Relaxed point defects in FeCo2Rh9 (P-3m1)

Each is one defect in a periodic cell, named by the atoms that it adds and removes. Nearby atoms may have rearranged, and its site needn't be the most stable one. Unless it was free, the lattice is the bulk crystal's, which may come from another functional.

One interstitial H atom (Co6Fe3HRh27, net moment 35.5 μB), relaxed in r2SCAN with the lattice free:
37
Lattice="5.336 0 -13.0728 -2.668 -4.6211 -13.0728 0 0 -19.6092" pbc="T T T"
Rh 1.332 -3.853 -37.034
Rh 2.672 -3.081 -34.871
Rh 1.338 -2.314 -32.68
Rh -1.304 -3.839 -30.517
Rh 1.337 -3.85 -30.495
Co 2.659 -1.547 -30.53
Co 0.013 -3.075 -28.299
Rh 2.667 -3.079 -28.332
Rh 3.977 -0.783 -28.312
Rh 1.334 -2.308 -26.149
Rh -1.331 -3.847 -23.962
Rh 1.311 -3.834 -23.981
Rh 0 -1.541 -23.958
Co 2.67 -1.528 -23.994
Co -0.009 -3.075 -21.763
Rh 2.673 -3.051 -21.776
Rh 1.34 -0.769 -21.795
Rh 4.003 -0.769 -21.798
Rh -1.334 -2.315 -19.613
Rh 1.336 -2.311 -19.61
Rh 2.674 0 -19.613
Co 2.681 -1.547 -17.458
Rh -1.33 -3.853 -17.422
Rh -0.001 -1.571 -17.444
H 0.002 0 -16.342
Rh 4.004 -0.775 -15.259
Co 0.002 -3.094 -15.226
Rh 1.361 -0.788 -15.24
Rh -1.332 -2.311 -13.074
Fe 0.002 0 -13.068
Rh 2.67 0 -13.074
Rh 0.006 -1.543 -10.889
Rh 1.336 -0.772 -8.726
Rh -1.33 -2.308 -6.534
Fe 0.002 0 -6.537
Rh 2.666 0 -6.534
Fe 0.002 0 -0.007
